Relaxed structures from a DFT study of Na on Al's site in AlN (P63mc)

They can include metastable forms and reference structures, such as a clean host or a free molecule. Learned potentials proposed many of the starting structures, and made any amorphous part.

A periodic cell (Al149N150Na, net moment 2 μB), relaxed in DD-r2SCAN (23.6% exact exchange):
300
Lattice="15.468 0 0 -7.734 13.3956 0 0 0 14.8518" pbc="T T T"
Al 0.012 1.794 0.003
Al 3.092 1.788 0.001
Al 6.176 1.781 0
Al 9.204 1.835 0.033
Al 12.442 1.85 0.041
Al -1.538 4.481 0.004
Al 1.548 4.464 0.001
Al 4.635 4.463 0.001
Al 7.72 4.476 0.003
Al 10.824 4.473 0.002
Al -3.094 7.147 -0.001
Al -0.007 7.133 0.004
Al 3.083 7.138 0
Al 6.189 7.128 0.003
Al 9.28 7.145 0
Al 4.644 9.733 0.033
Al -4.639 9.822 -0.001
Al 7.739 9.817 0.002
Al -6.17 12.504 0.004
Al -3.107 12.503 0.004
Al 6.276 12.53 0.041
N -0.004 1.785 1.893
N 3.091 1.787 1.892
N 6.186 1.786 1.892
N 9.279 1.79 1.901
N 12.38 1.794 1.906
N -1.548 4.466 1.894
N 1.545 4.463 1.892
N 4.638 4.465 1.891
N 7.732 4.466 1.892
N 10.826 4.465 1.893
N -3.095 7.143 1.891
N -0.002 7.138 1.895
N 3.092 7.145 1.892
N 6.186 7.143 1.892
N 9.279 7.144 1.891
N -4.643 9.823 1.891
N -1.549 9.823 1.889
N 1.544 9.818 1.896
N 4.642 9.821 1.901
N 7.732 9.823 1.893
N -6.188 12.502 1.894
N -3.101 12.504 1.895
N -0.006 12.503 1.896
N 6.196 12.504 1.906
N 3.113 12.515 2.114
Al 1.547 0.893 2.479
Al 4.639 0.892 2.477
Al 7.732 0.883 2.483
Al 10.828 0.888 2.52
Al 13.921 0.893 2.5
Al 0 3.573 2.479
Al 3.092 3.572 2.477
Al 6.185 3.57 2.476
Al 9.279 3.576 2.487
Al 12.373 3.581 2.491
Al -1.548 6.254 2.479
Al 1.545 6.251 2.477
Al 4.637 6.251 2.476
Al 7.733 6.251 2.479
Al 10.827 6.254 2.476
Al -3.093 8.931 2.473
Al 0 8.932 2.473
Al 3.083 8.934 2.483
Al 6.189 8.927 2.487
Al 9.282 8.929 2.476
Al -4.639 11.608 2.479
Al -1.546 11.609 2.473
Al 1.56 11.618 2.48
Al 4.636 11.613 2.52
Al 7.741 11.605 2.491
N 1.546 0.893 4.368
N 4.638 0.894 4.367
N 7.733 0.895 4.374
N 10.828 0.929 4.411
N 13.921 0.893 4.384
N 0 3.572 4.368
N 3.092 3.572 4.367
N 6.185 3.573 4.366
N 9.277 3.579 4.373
N 12.376 3.579 4.376
N 1.546 6.249 4.367
N 4.64 6.25 4.366
N -1.549 6.251 4.368
N 7.733 6.252 4.368
N 10.826 6.253 4.367
N -3.096 8.929 4.364
N -0.005 8.925 4.367
N 3.095 8.929 4.374
N 6.191 8.925 4.373
N 9.281 8.929 4.367
N -4.642 11.609 4.369
N -1.554 11.609 4.367
N 1.525 11.597 4.391
N 4.671 11.593 4.411
N 7.741 11.609 4.376
Al -0.001 7.144 4.949
Al -1.548 9.823 4.947
Al -3.095 12.502 4.949
Al 3.093 12.503 4.905
Al 0.003 1.788 4.956
Al 3.094 1.787 4.952
Al 6.185 1.787 4.95
Al 9.275 1.794 4.967
Al 12.376 1.796 4.972
Al -1.544 4.47 4.955
Al 1.547 4.466 4.952
Al 4.639 4.465 4.951
Al 7.73 4.467 4.953
Al 10.826 4.469 4.955
Al -3.095 7.146 4.951
Al 3.092 7.143 4.95
Al 6.186 7.14 4.953
Al 9.28 7.145 4.952
Al -4.64 9.823 4.951
Al 1.54 9.822 4.954
Al 4.644 9.816 4.967
Al 7.736 9.821 4.955
Al -6.183 12.503 4.955
Al -0.005 12.499 4.954
Al 6.196 12.5 4.972
N 0.005 1.789 6.844
N 3.093 1.787 6.842
N 6.181 1.789 6.839
N -1.545 4.468 6.844
N 1.547 4.465 6.842
N 4.639 4.465 6.841
N 7.73 4.467 6.842
N 10.826 4.469 6.844
N -3.095 7.145 6.842
N -0.001 7.142 6.84
N 3.093 7.139 6.839
N 6.186 7.141 6.842
N 9.28 7.144 6.842
N -4.641 9.823 6.842
N -1.55 9.822 6.837
N 1.544 9.818 6.845
N 7.736 9.821 6.844
N -6.185 12.504 6.844
N -3.096 12.504 6.84
N -0.007 12.504 6.845
N 3.094 12.503 6.828
N 9.275 1.792 6.856
N 12.379 1.792 6.86
N 4.642 9.816 6.856
N 6.194 12.504 6.86
Al 1.549 0.894 7.427
Al 4.639 0.893 7.425
Al 7.726 0.893 7.421
Al 10.825 0.888 7.417
Al 13.928 0.897 7.425
Al 0.001 3.574 7.427
Al 3.093 3.572 7.426
Al 6.184 3.572 7.425
Al 9.278 3.578 7.425
Al 12.374 3.58 7.427
Al 4.638 6.25 7.425
Al -1.547 6.254 7.426
Al 1.545 6.251 7.425
Al 7.733 6.251 7.426
Al 10.827 6.254 7.427
Al -3.093 8.931 7.426
Al -0.004 8.929 7.422
Al 3.089 8.924 7.421
Al 6.191 8.926 7.425
Al 9.283 8.93 7.427
Al -4.638 11.609 7.426
Al -1.55 11.607 7.422
Al 1.548 11.611 7.411
Al 4.634 11.611 7.417
Al 7.741 11.606 7.427
N 1.547 0.893 9.318
N 4.638 0.893 9.315
N 7.724 0.896 9.305
N 10.826 0.892 9.323
N 13.929 0.898 9.311
N 0 3.573 9.318
N 3.092 3.572 9.317
N 6.185 3.573 9.316
N 9.279 3.582 9.313
N 12.374 3.582 9.315
N 1.545 6.25 9.315
N 4.639 6.25 9.316
N -1.548 6.253 9.316
N 7.734 6.252 9.317
N 10.827 6.254 9.318
N -3.094 8.931 9.317
N -0.006 8.928 9.309
N 3.091 8.922 9.305
N 6.194 8.925 9.313
N 9.282 8.929 9.318
N -4.64 11.608 9.316
N -1.552 11.606 9.309
N 1.546 11.61 9.31
N 4.638 11.609 9.323
N 7.742 11.605 9.314
Al 0.004 1.789 9.901
Al 3.094 1.786 9.901
Al 6.183 1.786 9.9
Al 9.266 1.793 9.874
Al 12.383 1.794 9.874
Al -1.545 4.47 9.899
Al 1.547 4.466 9.901
Al 4.638 4.465 9.901
Al 7.73 4.467 9.898
Al 10.826 4.469 9.899
Al -3.093 7.147 9.901
Al -0.001 7.146 9.899
Al 3.091 7.141 9.9
Al 6.186 7.14 9.898
Al 9.28 7.145 9.901
Al -4.639 9.823 9.901
Al -1.547 9.824 9.902
Al 1.543 9.818 9.886
Al 4.639 9.808 9.874
Al 7.736 9.821 9.899
Al -6.182 12.502 9.899
Al -3.093 12.502 9.899
Al -0.007 12.503 9.886
Al 3.084 12.498 9.897
Al 6.198 12.506 9.874
N 0.001 1.787 11.794
N 3.092 1.787 11.792
N 6.181 1.788 11.791
N 9.262 1.798 11.761
N 12.389 1.798 11.763
N -1.544 4.468 11.789
N 1.546 4.464 11.792
N 4.638 4.464 11.793
N 7.728 4.468 11.789
N 10.825 4.465 11.792
N -3.095 7.145 11.792
N -0.001 7.141 11.788
N 3.092 7.139 11.791
N 6.186 7.139 11.789
N 9.279 7.144 11.792
N -4.641 9.823 11.792
N -1.546 9.824 11.792
N 1.547 9.806 11.762
N 4.641 9.802 11.761
N 7.732 9.822 11.792
N -6.184 12.504 11.789
N -3.098 12.504 11.788
N -0.016 12.513 11.762
N 3.093 12.503 11.825
N 6.204 12.51 11.763
Al 10.822 0.923 12.27
Al 4.663 11.59 12.27
Al 1.549 0.893 12.374
Al 4.638 0.891 12.375
Al 7.728 0.887 12.367
Al 13.922 0.894 12.36
Al 0 3.575 12.374
Al 3.092 3.572 12.375
Al 6.183 3.571 12.376
Al 9.273 3.578 12.367
Al 12.378 3.58 12.365
Al 4.637 6.249 12.376
Al -1.546 6.255 12.375
Al 1.543 6.251 12.375
Al 7.732 6.251 12.373
Al 10.827 6.254 12.376
Al -3.092 8.932 12.378
Al 0.002 8.929 12.381
Al 3.085 8.928 12.367
Al 6.187 8.921 12.367
Al 9.282 8.93 12.376
Al -4.637 11.609 12.375
Al -1.548 11.613 12.381
Al 1.504 11.585 12.388
Al 7.742 11.609 12.365
N 10.83 1.228 14.153
N 4.931 11.445 14.153
N 1.353 11.498 14.191
N 1.545 0.892 14.268
N 4.631 0.894 14.267
N 7.726 0.892 14.263
N 13.919 0.892 14.266
N -0.002 3.572 14.268
N 3.09 3.571 14.267
N 6.183 3.571 14.269
N 9.267 3.595 14.262
N 12.384 3.598 14.261
N -1.552 6.248 14.266
N 1.543 6.244 14.267
N 4.637 6.249 14.269
N 7.734 6.252 14.265
N 10.825 6.253 14.267
N -3.1 8.927 14.267
N -0.022 8.891 14.268
N 3.088 8.925 14.263
N 6.2 8.908 14.262
N 9.281 8.928 14.267
N -4.646 11.607 14.266
N -1.593 11.611 14.268
N 7.76 11.606 14.261
Al -1.547 9.824 14.845
Al 1.514 9.823 14.847
Al -0.017 12.475 14.847
Na 3.136 12.528 14.776

A periodic cell (Al149N150Na, charge -1, net moment 1 μB), relaxed in DD-r2SCAN (23.6% exact exchange):
300
Lattice="15.468 0 0 -7.734 13.3956 0 0 0 14.8518" pbc="T T T"
Al 3.091 1.789 0.002
Al 6.185 1.797 0.001
Al -1.539 4.473 0.004
Al 1.547 4.463 0.002
Al 4.637 4.464 0.002
Al 7.724 4.479 0.006
Al -3.095 7.143 0
Al -0.004 7.13 0.003
Al 3.101 7.139 0.001
Al 6.193 7.131 0.006
Al 9.279 7.144 -0.001
Al 1.544 9.736 0.033
Al -4.643 9.824 0
Al -1.551 9.822 0.001
Al -6.177 12.507 0.004
Al -3.109 12.508 0.003
Al -0.078 12.545 0.033
N 0 1.787 1.892
N 3.094 1.788 1.893
N 6.186 1.787 1.894
N 9.272 1.797 1.898
N 12.375 1.792 1.895
N -1.542 4.471 1.896
N 1.547 4.466 1.893
N 4.637 4.464 1.894
N 7.727 4.47 1.898
N 10.827 4.468 1.891
N -3.093 7.146 1.892
N 0 7.144 1.894
N 3.093 7.144 1.894
N 6.187 7.137 1.898
N 9.28 7.145 1.892
N -4.639 9.825 1.892
N -1.546 9.825 1.894
N 1.543 9.817 1.902
N 4.645 9.812 1.898
N 7.736 9.822 1.891
N -6.181 12.505 1.896
N -3.095 12.504 1.894
N -0.008 12.504 1.902
N 6.192 12.501 1.895
N 3.077 12.494 2.174
Al 1.543 0.894 2.475
Al 4.64 0.895 2.477
Al 7.742 0.9 2.484
Al 10.824 0.887 2.491
Al 13.911 0.888 2.468
Al -0.002 3.57 2.475
Al 3.092 3.572 2.477
Al 6.186 3.574 2.478
Al 9.279 3.574 2.475
Al 12.374 3.569 2.471
Al -1.548 6.251 2.478
Al 1.548 6.251 2.477
Al 4.64 6.251 2.478
Al 7.734 6.252 2.48
Al 10.827 6.25 2.472
Al -3.096 8.93 2.476
Al -0.003 8.928 2.487
Al 3.103 8.935 2.484
Al 6.187 8.93 2.475
Al 9.279 8.932 2.472
Al -4.642 11.61 2.478
Al -1.552 11.609 2.487
Al 1.546 11.61 2.528
Al 4.633 11.611 2.491
Al 7.73 11.612 2.471
N 1.548 0.894 4.367
N 4.638 0.894 4.368
N 7.73 0.893 4.377
N 10.825 0.934 4.4
N 13.922 0.894 4.368
N 0.001 3.574 4.367
N 3.092 3.572 4.368
N 6.184 3.573 4.369
N 9.276 3.582 4.369
N 12.377 3.582 4.366
N 1.545 6.25 4.368
N 4.639 6.249 4.369
N -1.548 6.253 4.369
N 7.735 6.253 4.37
N 10.827 6.255 4.365
N -3.095 8.93 4.367
N -0.007 8.923 4.374
N 3.091 8.929 4.377
N 6.192 8.922 4.369
N 9.283 8.93 4.365
N -4.64 11.609 4.369
N -1.557 11.609 4.374
N 1.503 11.585 4.418
N 4.673 11.589 4.4
N 7.743 11.608 4.366
Al -0.003 1.786 4.946
Al -1.547 4.466 4.948
Al 10.827 4.467 4.947
Al 7.734 9.824 4.947
Al -6.187 12.503 4.948
Al 3.094 12.504 4.87
Al 3.091 1.787 4.951
Al 6.185 1.788 4.952
Al 9.28 1.796 4.958
Al 12.376 1.794 4.953
Al 1.545 4.464 4.951
Al 4.639 4.465 4.952
Al 7.732 4.468 4.951
Al -3.096 7.144 4.951
Al -0.002 7.14 4.954
Al 3.093 7.143 4.951
Al 6.188 7.143 4.951
Al 9.281 7.145 4.95
Al -4.642 9.823 4.951
Al -1.55 9.822 4.955
Al 1.54 9.814 4.97
Al 4.648 9.819 4.958
Al -3.1 12.504 4.954
Al -0.012 12.503 4.97
Al 6.194 12.501 4.953
N 0.004 1.789 6.837
N 3.092 1.787 6.842
N 6.18 1.79 6.841
N 9.273 1.793 6.847
N 12.38 1.793 6.843
N -1.546 4.467 6.84
N 1.546 4.465 6.842
N 4.638 4.465 6.843
N 7.73 4.467 6.841
N 10.827 4.469 6.838
N -3.095 7.145 6.842
N -0.002 7.141 6.844
N 3.092 7.138 6.841
N 6.186 7.141 6.841
N 9.281 7.145 6.842
N -4.642 9.823 6.842
N -1.551 9.822 6.844
N 4.641 9.814 6.847
N 7.736 9.822 6.838
N -6.186 12.504 6.84
N -3.098 12.504 6.844
N 3.091 12.502 6.809
N 6.195 12.505 6.843
N 1.543 9.814 6.858
N -0.011 12.506 6.858
Al 1.544 0.893 7.425
Al 4.638 0.895 7.427
Al 7.729 0.899 7.423
Al 10.828 0.886 7.403
Al 13.923 0.895 7.419
Al -0.002 3.571 7.425
Al 3.092 3.572 7.427
Al 6.186 3.574 7.426
Al 9.28 3.576 7.424
Al 12.373 3.574 7.423
Al -1.549 6.249 7.427
Al 1.546 6.249 7.427
Al 4.64 6.251 7.426
Al 7.733 6.252 7.426
Al 10.826 6.251 7.427
Al -3.097 8.929 7.428
Al -0.005 8.926 7.428
Al 3.096 8.924 7.423
Al 6.19 8.929 7.424
Al 9.279 8.931 7.427
Al -4.644 11.61 7.427
Al -1.554 11.608 7.428
Al 1.555 11.615 7.41
Al 4.634 11.614 7.403
Al 7.734 11.609 7.423
N 1.546 0.894 9.315
N 4.638 0.894 9.317
N 7.725 0.899 9.306
N 10.827 0.892 9.301
N 13.926 0.897 9.302
N -0.001 3.573 9.315
N 3.092 3.572 9.318
N 6.185 3.574 9.316
N 9.28 3.579 9.31
N 12.373 3.579 9.309
N 1.546 6.25 9.317
N -1.549 6.251 9.317
N 4.64 6.25 9.316
N 7.734 6.252 9.315
N 10.826 6.252 9.318
N -3.097 8.929 9.319
N -0.009 8.925 9.314
N 3.094 8.921 9.306
N 6.192 8.928 9.31
N 9.28 8.93 9.318
N -4.643 11.609 9.317
N -1.556 11.606 9.314
N 1.548 11.611 9.315
N 4.639 11.611 9.301
N 7.738 11.606 9.309
Al -0.003 1.785 9.902
Al 3.09 1.786 9.903
Al 6.185 1.789 9.902
Al 9.28 1.788 9.886
Al 12.377 1.787 9.886
Al -1.55 4.463 9.902
Al 1.544 4.464 9.903
Al 4.64 4.466 9.902
Al 7.735 4.466 9.902
Al 10.827 4.463 9.904
Al -3.096 7.143 9.903
Al -0.002 7.14 9.901
Al 3.094 7.143 9.902
Al 6.187 7.146 9.902
Al 9.279 7.144 9.903
Al -4.644 9.824 9.903
Al -1.55 9.822 9.901
Al 1.548 9.814 9.874
Al 4.641 9.823 9.886
Al 7.731 9.825 9.904
Al -6.192 12.503 9.902
Al -3.099 12.504 9.901
Al -0.008 12.509 9.874
Al 3.103 12.509 9.904
Al 6.188 12.505 9.886
N 0.003 1.789 11.791
N 3.092 1.787 11.793
N 6.181 1.789 11.792
N 9.262 1.795 11.759
N 12.389 1.795 11.76
N -1.545 4.467 11.789
N 1.546 4.465 11.793
N 4.638 4.465 11.792
N 7.73 4.468 11.788
N 10.827 4.464 11.794
N -3.094 7.145 11.794
N -0.001 7.14 11.79
N 3.092 7.139 11.792
N 6.187 7.141 11.788
N 9.28 7.145 11.793
N -4.641 9.824 11.794
N -1.548 9.824 11.794
N 1.545 9.805 11.761
N 4.638 9.804 11.759
N 7.732 9.825 11.794
N -6.185 12.504 11.789
N -3.099 12.505 11.79
N -0.018 12.511 11.761
N 3.096 12.505 11.809
N 6.201 12.512 11.76
Al 1.534 11.603 12.272
Al 1.543 0.893 12.378
Al 4.638 0.895 12.377
Al 7.739 0.899 12.367
Al 10.828 0.929 12.391
Al 13.914 0.89 12.373
Al -0.003 3.57 12.378
Al 3.092 3.572 12.377
Al 6.188 3.575 12.376
Al 9.278 3.569 12.383
Al 12.375 3.565 12.384
Al -1.549 6.248 12.377
Al 1.547 6.25 12.377
Al 10.826 6.248 12.38
Al 4.642 6.252 12.376
Al 7.732 6.251 12.379
Al -3.096 8.93 12.379
Al 0 8.925 12.368
Al 3.1 8.933 12.367
Al 6.182 8.931 12.383
Al 9.276 8.932 12.38
Al -4.645 11.611 12.377
Al -1.552 11.614 12.368
Al 4.671 11.593 12.391
Al 7.728 11.615 12.384
N 1.254 11.442 14.15
N 10.815 1.142 14.186
N 4.849 11.476 14.186
N 1.551 0.898 14.269
N 4.639 0.897 14.27
N 7.729 0.903 14.265
N 13.923 0.895 14.264
N 0.005 3.575 14.269
N 3.093 3.573 14.268
N 6.18 3.578 14.269
N 9.251 3.619 14.269
N 12.399 3.613 14.27
N 1.548 6.25 14.27
N 4.641 6.244 14.269
N -1.544 6.258 14.268
N 7.734 6.252 14.268
N 10.828 6.258 14.269
N -3.094 8.931 14.269
N -0.013 8.91 14.263
N 3.099 8.922 14.265
N 6.212 8.883 14.269
N 9.286 8.929 14.269
N -4.635 11.61 14.268
N -1.571 11.61 14.263
N 7.781 11.612 14.27
Al -0.008 1.782 14.85
Al 9.294 1.824 14.847
Al 12.359 1.803 14.841
Al 10.828 4.463 14.845
Al 4.679 9.817 14.847
Al 7.731 9.826 14.845
Na 3.065 12.487 14.828
Al 6.193 12.482 14.841

A periodic cell (Al149N150Na, charge -2), relaxed in DD-r2SCAN (23.6% exact exchange):
300
Lattice="15.468 0 0 -7.734 13.3956 0 0 0 14.8518" pbc="T T T"
Al -0.007 1.783 -0.001
Al 3.092 1.79 0.002
Al 6.191 1.783 -0.001
Al -1.538 4.475 0.005
Al 1.548 4.464 0.002
Al 4.636 4.464 0.002
Al 7.722 4.475 0.005
Al -3.093 7.143 -0.001
Al -0.004 7.131 0.005
Al 6.189 7.131 0.005
Al 9.277 7.143 -0.001
Al 3.092 7.151 -0.001
Al -4.642 9.826 -0.001
Al -6.176 12.507 0.005
Al -3.108 12.507 0.005
Na 3.092 12.503 0.006
N 0.001 1.788 1.895
N 3.092 1.789 1.895
N 6.183 1.788 1.895
N 9.273 1.797 1.897
N 12.379 1.797 1.897
N -1.541 4.47 1.899
N 1.548 4.464 1.895
N 4.637 4.464 1.895
N 7.726 4.47 1.899
N 10.826 4.468 1.892
N -3.094 7.144 1.894
N -0.002 7.136 1.899
N 3.092 7.141 1.895
N 6.186 7.136 1.899
N 9.279 7.144 1.894
N -4.642 9.824 1.894
N -1.55 9.822 1.892
N 1.54 9.813 1.897
N 4.645 9.813 1.897
N 7.735 9.822 1.892
N -6.181 12.506 1.899
N -3.102 12.506 1.899
N -0.014 12.503 1.897
N 6.198 12.503 1.897
N 3.092 12.503 2.222
Al 1.544 0.894 2.476
Al 4.64 0.894 2.476
Al 7.741 0.888 2.468
Al 10.826 0.894 2.495
Al 13.911 0.888 2.468
Al -0.001 3.571 2.476
Al 3.092 3.572 2.477
Al 6.186 3.571 2.476
Al 9.278 3.571 2.471
Al 12.375 3.571 2.471
Al 10.826 6.25 2.472
Al -1.548 6.251 2.479
Al 1.547 6.252 2.476
Al 4.638 6.252 2.476
Al 7.732 6.251 2.479
Al -3.093 8.932 2.472
Al 0.001 8.93 2.471
Al 3.092 8.941 2.468
Al 6.183 8.93 2.471
Al 9.278 8.932 2.472
Al -4.642 11.61 2.479
Al -1.547 11.612 2.471
Al 1.545 11.609 2.495
Al 4.64 11.609 2.495
Al 7.732 11.612 2.471
N 1.548 0.895 4.369
N 4.636 0.895 4.369
N 7.73 0.895 4.369
N 10.826 0.947 4.404
N 13.923 0.895 4.369
N 0.001 3.574 4.369
N 3.092 3.572 4.37
N 6.183 3.574 4.369
N 9.274 3.585 4.368
N 12.378 3.585 4.368
N 1.545 6.249 4.369
N 4.639 6.249 4.369
N -1.55 6.253 4.37
N 7.734 6.253 4.37
N 10.826 6.254 4.366
N -3.098 8.929 4.366
N -0.009 8.92 4.368
N 3.092 8.927 4.369
N 6.194 8.92 4.368
N 9.282 8.929 4.366
N -4.642 11.608 4.37
N -1.561 11.608 4.368
N 1.499 11.583 4.404
N 4.685 11.583 4.404
N 7.746 11.608 4.368
Al 3.092 12.503 4.832
Al -0.002 1.786 4.947
Al 6.187 1.786 4.947
Al -1.547 4.468 4.95
Al 7.732 4.468 4.95
Al 10.826 4.466 4.946
Al -0.003 7.143 4.95
Al 3.092 7.146 4.947
Al 6.187 7.143 4.95
Al -1.549 9.823 4.946
Al 7.733 9.823 4.946
Al -6.186 12.503 4.95
Al -3.097 12.503 4.95
Al 3.092 1.787 4.952
Al 9.276 1.796 4.955
Al 12.376 1.796 4.955
Al 1.546 4.465 4.952
Al 4.639 4.465 4.952
Al -3.096 7.145 4.95
Al 9.28 7.145 4.95
Al -4.642 9.823 4.95
Al 1.538 9.816 4.955
Al 4.646 9.816 4.955
Al -0.011 12.501 4.955
Al 6.196 12.5 4.955
N 0.004 1.79 6.838
N 3.092 1.787 6.843
N 6.18 1.79 6.838
N 9.271 1.794 6.844
N 12.381 1.794 6.844
N -1.546 4.468 6.841
N 1.546 4.465 6.843
N 4.638 4.465 6.843
N 7.73 4.468 6.841
N 10.826 4.469 6.838
N -3.096 7.145 6.843
N -0.002 7.141 6.841
N 3.092 7.138 6.838
N 6.187 7.141 6.841
N 9.28 7.145 6.843
N -4.642 9.823 6.843
N -1.551 9.822 6.838
N 1.543 9.813 6.844
N 4.641 9.813 6.844
N 7.736 9.822 6.838
N -6.185 12.504 6.841
N -3.098 12.504 6.841
N -0.012 12.506 6.844
N 3.092 12.503 6.789
N 6.197 12.506 6.844
Al 1.545 0.893 7.426
Al 4.639 0.893 7.426
Al 7.729 0.895 7.42
Al 10.826 0.881 7.396
Al 13.923 0.895 7.42
Al -0.002 3.572 7.426
Al 3.092 3.572 7.428
Al 6.186 3.572 7.426
Al 9.28 3.574 7.425
Al 12.373 3.574 7.425
Al -1.548 6.251 7.427
Al 1.546 6.252 7.426
Al 4.639 6.252 7.426
Al 7.732 6.251 7.427
Al 10.826 6.251 7.428
Al -3.094 8.931 7.428
Al -0.003 8.93 7.424
Al 3.092 8.927 7.42
Al 6.187 8.93 7.424
Al 9.279 8.931 7.428
Al -4.642 11.61 7.427
Al -1.549 11.609 7.424
Al 1.556 11.616 7.396
Al 4.628 11.616 7.396
Al 7.734 11.609 7.425
N 1.546 0.894 9.315
N 4.638 0.894 9.315
N 7.726 0.897 9.301
N 10.826 0.89 9.294
N 13.927 0.897 9.301
N -0.001 3.573 9.315
N 3.092 3.572 9.318
N 6.185 3.573 9.315
N 9.28 3.579 9.309
N 12.372 3.579 9.309
N -1.549 6.252 9.316
N 1.545 6.25 9.315
N 4.639 6.25 9.315
N 7.733 6.252 9.316
N 10.826 6.252 9.319
N -3.096 8.93 9.319
N -0.007 8.928 9.309
N 3.092 8.923 9.301
N 6.192 8.928 9.309
N 9.28 8.93 9.319
N -4.642 11.609 9.316
N -1.554 11.606 9.309
N 1.548 11.611 9.294
N 4.636 11.611 9.294
N 7.738 11.606 9.309
Al -0.004 1.785 9.904
Al 3.092 1.785 9.904
Al 6.189 1.785 9.904
Al 9.28 1.783 9.886
Al 12.373 1.783 9.886
Al -1.55 4.464 9.904
Al 1.544 4.466 9.904
Al 4.64 4.466 9.904
Al 7.735 4.464 9.904
Al 10.826 4.462 9.907
Al -3.094 7.144 9.906
Al -0.001 7.147 9.904
Al 3.092 7.148 9.904
Al 6.186 7.147 9.904
Al 9.279 7.144 9.906
Al -4.642 9.824 9.906
Al -1.545 9.825 9.907
Al 1.548 9.826 9.886
Al 4.636 9.825 9.886
Al 7.73 9.825 9.907
Al -6.191 12.502 9.904
Al -3.093 12.502 9.904
Al 0.001 12.504 9.886
Al 3.092 12.503 9.914
Al 6.183 12.504 9.886
N 0.003 1.789 11.791
N 3.092 1.787 11.793
N 6.181 1.789 11.791
N 9.263 1.795 11.757
N 12.39 1.795 11.757
N -1.545 4.468 11.789
N 1.546 4.465 11.793
N 4.638 4.465 11.793
N 7.73 4.468 11.79
N 10.826 4.464 11.795
N -3.095 7.145 11.795
N -0.002 7.141 11.789
N 3.092 7.139 11.791
N 6.186 7.141 11.789
N 9.279 7.145 11.795
N -4.642 9.824 11.795
N -1.547 9.824 11.795
N 1.547 9.805 11.757
N 4.638 9.805 11.757
N 7.731 9.824 11.795
N -6.185 12.504 11.789
N -3.098 12.504 11.789
N -0.017 12.513 11.757
N 3.092 12.503 11.8
N 6.201 12.513 11.757
Al 1.544 0.892 12.379
Al 4.641 0.892 12.379
Al 7.741 0.889 12.373
Al 10.826 0.915 12.394
Al 13.912 0.889 12.373
Al -0.003 3.571 12.379
Al 3.092 3.572 12.378
Al 6.188 3.571 12.379
Al 9.278 3.562 12.386
Al 12.374 3.562 12.386
Al 10.826 6.248 12.383
Al -1.546 6.25 12.381
Al 1.545 6.254 12.379
Al 4.639 6.254 12.379
Al 7.73 6.25 12.381
Al -3.092 8.933 12.383
Al 0.008 8.934 12.386
Al 3.092 8.94 12.373
Al 6.176 8.934 12.386
Al 9.276 8.933 12.383
Al -4.642 11.612 12.381
Al -1.54 11.616 12.386
Al 1.526 11.599 12.394
Al 4.658 11.599 12.394
Al 7.725 11.616 12.386
N 10.826 1.161 14.183
N 1.313 11.476 14.183
N 4.871 11.476 14.183
N 1.551 0.899 14.271
N 4.633 0.899 14.271
N 7.725 0.898 14.265
N 13.927 0.898 14.265
N 0.006 3.575 14.271
N 3.092 3.572 14.269
N 6.178 3.575 14.271
N 9.249 3.618 14.271
N 12.403 3.618 14.271
N 1.547 6.244 14.271
N 4.637 6.244 14.271
N -1.547 6.251 14.27
N 7.731 6.251 14.27
N 10.826 6.256 14.271
N -3.099 8.928 14.271
N -0.025 8.882 14.271
N 3.092 8.922 14.265
N 6.21 8.882 14.271
N 9.283 8.928 14.271
N -4.642 11.611 14.27
N -1.602 11.613 14.271
N 7.787 11.613 14.271
Al 9.29 1.809 14.841
Al 12.362 1.809 14.841
Al 10.826 4.458 14.844
Al -1.542 9.827 14.844
Al 1.521 9.822 14.841
Al 4.664 9.822 14.841
Al 7.726 9.827 14.844
Al -0.015 12.482 14.841
Al 6.2 12.482 14.841
